Relaxed structures: CdS0.75Te0.25/In0.375Al0.3125Ga0.3125As on InP(110)

Each layer is strained to the substrate's lattice, and an alloy is one quasirandom cell.

A superlattice of the two layers (Al10As32Cd32Ga10In12S24Te8), relaxed in r2SCAN:
128
Lattice="8.3226 0 0 0 11.77 0 0 0 33.796" pbc="T T T"
Cd 4.165 11.669 0.919
S 6.231 4.231 0.964
Cd 4.159 5.845 1.025
Cd 8.316 5.81 1.024
S 6.232 10.08 1.013
Cd 8.312 11.656 1.014
S 2.082 10.187 1.138
S 2.084 4.318 1.209
Cd 6.248 2.589 2.946
S 4.124 1.232 3.089
S 0.024 7.256 3.135
S 0.032 1.218 3.192
Cd 2.072 2.735 3.226
S 4.136 7.249 3.18
Cd 2.075 8.741 3.239
Cd 6.247 8.666 3.216
Te 6.26 4.15 5.239
Cd 0.131 5.82 5.189
Cd 4.02 5.768 5.228
Cd 4.172 11.59 5.173
S 2.051 4.175 5.325
S 2.042 10.214 5.314
S 6.282 10.189 5.272
Cd 8.31 11.739 5.404
Cd 6.233 9.02 7.539
Te 4.134 1.232 7.575
S 0.037 1.268 7.612
Cd 1.961 2.963 7.575
Te 0.014 7.22 7.576
Te 4.152 7.202 7.601
Cd 2.095 9.041 7.563
Cd 6.376 2.848 7.7
S 2.063 4.202 9.816
S 6.264 4.217 9.826
S 2.047 10.16 9.83
S 6.281 10.158 9.827
Cd 0.014 11.661 9.767
Cd 0.011 5.696 9.908
Cd 4.155 5.661 9.929
Cd 4.157 11.524 9.924
Cd 6.264 2.611 11.781
S 0.04 1.228 11.921
S 4.13 1.274 11.928
Cd 2.062 2.748 11.903
S 0.023 7.246 11.904
S 4.148 7.242 11.939
Cd 2.073 8.723 11.918
Cd 6.259 8.687 11.933
S 2.067 4.177 14.008
Cd 0.143 5.814 13.969
Cd 4.037 5.759 13.997
S 2.06 10.195 14.008
S 6.28 10.191 14.013
Cd 4.174 11.582 13.985
Te 6.275 4.152 14.078
Cd 0.004 11.711 14.132
S 0.047 1.327 16.323
Cd 1.986 3.052 16.313
Te 0.025 7.365 16.276
Cd 6.195 9.129 16.334
Cd 2.158 9.161 16.335
Te 4.16 1.257 16.403
Te 4.167 7.207 16.389
Cd 6.388 2.924 16.581
As 2.16 4.518 18.466
As 2.173 10.488 18.541
In 8.296 0.099 18.587
As 6.154 10.363 18.626
Al 4.195 0.034 18.737
As 6.161 4.423 18.678
Al 4.185 5.867 18.669
In 8.299 5.916 18.69
In 2.108 3.066 20.628
As 4.258 7.405 20.617
In 2.103 8.939 20.629
Ga 6.213 8.942 20.642
As 4.264 1.548 20.677
As 8.219 1.649 20.694
Ga 6.214 3.069 20.712
As 8.219 7.524 20.73
Ga 8.246 0.12 22.633
As 2.082 4.747 22.642
As 2.079 10.625 22.643
Al 4.208 0.12 22.673
As 6.222 4.534 22.708
Ga 4.217 6.019 22.662
Ga 8.253 6.023 22.677
As 6.21 10.402 22.668
As 8.217 1.628 24.587
As 8.219 7.522 24.619
As 4.275 1.521 24.693
Al 6.211 3.049 24.691
In 2.115 3.062 24.657
As 4.272 7.416 24.691
Al 6.213 8.94 24.677
In 2.114 8.952 24.663
Al 4.226 0.112 26.729
In 8.255 0.114 26.73
As 6.145 4.419 26.75
Al 4.227 5.992 26.727
In 8.26 5.994 26.744
As 6.14 10.305 26.747
As 2.179 10.528 26.749
As 2.181 4.632 26.752
As 4.265 1.519 28.761
Ga 6.203 3.055 28.819
As 4.262 7.413 28.76
Ga 6.205 8.945 28.829
In 2.115 8.967 28.844
As 8.219 1.639 28.861
In 2.118 3.071 28.85
As 8.222 7.531 28.859
Al 4.215 0.141 30.79
Ga 8.237 0.153 30.816
As 6.23 4.532 30.816
Ga 4.224 6.024 30.79
Ga 8.242 6.035 30.8
As 6.221 10.418 30.844
As 2.074 4.76 30.869
As 2.071 10.653 30.866
As 4.272 1.589 32.748
As 8.194 1.562 32.821
In 2.065 3 32.815
Al 6.239 3.04 32.8
As 4.273 7.449 32.774
As 8.192 7.434 32.799
In 2.064 8.853 32.772
Al 6.239 8.907 32.829
